Relaxed structures: Pnma BaH2(100) on Fd-3m Ge(100)

1 cell of BaH2(100) on 2 of Ge(100), with [010] along [011]; the film is strained by +2.2% and −3.1% in the plane and +0.0% along its normal. The learned potential PET-MAD placed the film on the substrate, for up to three pairs of terminations. DFT then relaxed up to 6 Å on each side of the interface, with the rest of the substrate held and the rest of the film rigid, and the same atoms of each slab alone.

The interface (12 Ba, 32 Ge and 28 H atoms), relaxed in r2SCAN+rVV10:
72
Lattice="4.0008 0 0 0 8.0016 0 0 0 56" pbc="T T F"
H 1.194 2.016 6.798
H 2.812 2.007 6.803
H 1.194 6.016 6.798
H 2.812 6.008 6.803
Ge 0.005 2.009 7.742
Ge 0.005 6.01 7.742
Ge 0.003 0.008 9.119
Ge 0.003 4.009 9.119
Ge 2.004 0.005 10.528
Ge 2.004 4.005 10.528
Ge 2.001 2.005 11.949
Ge 2.001 6.005 11.949
Ge 0 2 13.366
Ge 0 6.001 13.366
Ge 0 0 14.78
Ge 0 4.001 14.78
Ge 2 0 16.195
Ge 2 4.001 16.195
Ge 2 2 17.61
Ge 2 6.001 17.61
Ge 0 2 19.024
Ge 0 6.001 19.024
Ge 0 0 20.438
Ge 0 4.001 20.438
Ge 2 0 21.853
Ge 2 4.001 21.853
Ge 2 2 23.267
Ge 2 6.001 23.267
Ge 0.001 1.998 24.686
Ge 0 6.004 24.697
Ge 3.91 0.009 26.11
Ge 0.148 3.993 26.108
Ge 1.879 0.007 27.539
Ge 2.188 3.986 27.552
Ge 1.493 5.951 28.892
Ge 1.504 2.042 28.951
H 2.734 6.337 29.941
H 2.756 1.653 29.995
Ba 3.108 4.031 31.144
Ba 0.716 7.938 31.159
H 1.032 5.482 32.024
H 0.931 2.322 32.6
H 2.814 7.594 33.033
H 2.98 4.377 33.825
Ba 0.973 5.877 34.527
Ba 2.924 1.909 34.622
H 0.937 0.391 35.284
H 0.935 3.516 36.035
H 2.935 6.339 36.476
H 2.932 1.469 37.226
Ba 0.933 7.965 37.88
Ba 2.932 3.963 37.998
H 0.933 5.469 38.653
H 0.934 2.342 39.403
H 2.935 7.522 39.846
H 2.938 4.391 40.598
Ba 0.937 5.897 41.252
Ba 2.939 1.896 41.374
H 0.937 0.391 42.031
H 0.935 3.516 42.781
H 2.935 6.339 43.222
H 2.932 1.469 43.973
Ba 2.935 3.96 44.738
Ba 0.935 7.981 44.665
H 0.934 5.481 45.401
H 0.935 2.349 46.167
H 2.937 7.459 46.665
H 2.941 4.453 47.288
Ba 0.941 5.848 47.98
Ba 2.944 1.966 48.279
H 0.944 0.3 48.918
H 0.942 3.502 49.22

The strained slab of Pnma BaH2(100) alone (12 Ba and 24 H atoms), relaxed in r2SCAN+rVV10:
36
Lattice="4.0008 0 0 0 8.0016 0 0 0 33.6" pbc="T T F"
H 2.949 6.351 7.202
H 2.947 1.556 7.51
Ba 0.945 7.895 8.148
Ba 2.947 4.007 8.449
H 0.944 5.403 9.142
H 0.946 2.391 9.762
H 2.949 7.513 10.261
H 2.947 4.381 11.028
Ba 0.948 5.903 11.695
Ba 2.95 1.881 11.767
H 0.95 0.393 12.462
H 0.948 3.518 13.212
H 2.948 6.341 13.653
H 2.945 1.471 14.404
Ba 0.946 7.967 15.058
Ba 2.945 3.966 15.176
H 0.946 5.471 15.831
H 0.947 2.345 16.58
H 2.948 7.525 17.023
H 2.951 4.393 17.776
Ba 0.95 5.899 18.429
Ba 2.952 1.899 18.551
H 0.95 0.393 19.208
H 0.948 3.518 19.959
H 2.948 6.341 20.4
H 2.945 1.471 21.15
Ba 0.948 7.983 21.843
Ba 2.948 3.962 21.915
H 0.947 5.483 22.578
H 0.948 2.351 23.345
H 2.95 7.461 23.843
H 2.954 4.456 24.466
Ba 0.954 5.851 25.158
Ba 2.957 1.968 25.456
H 0.957 0.303 26.095
H 0.954 3.505 26.398
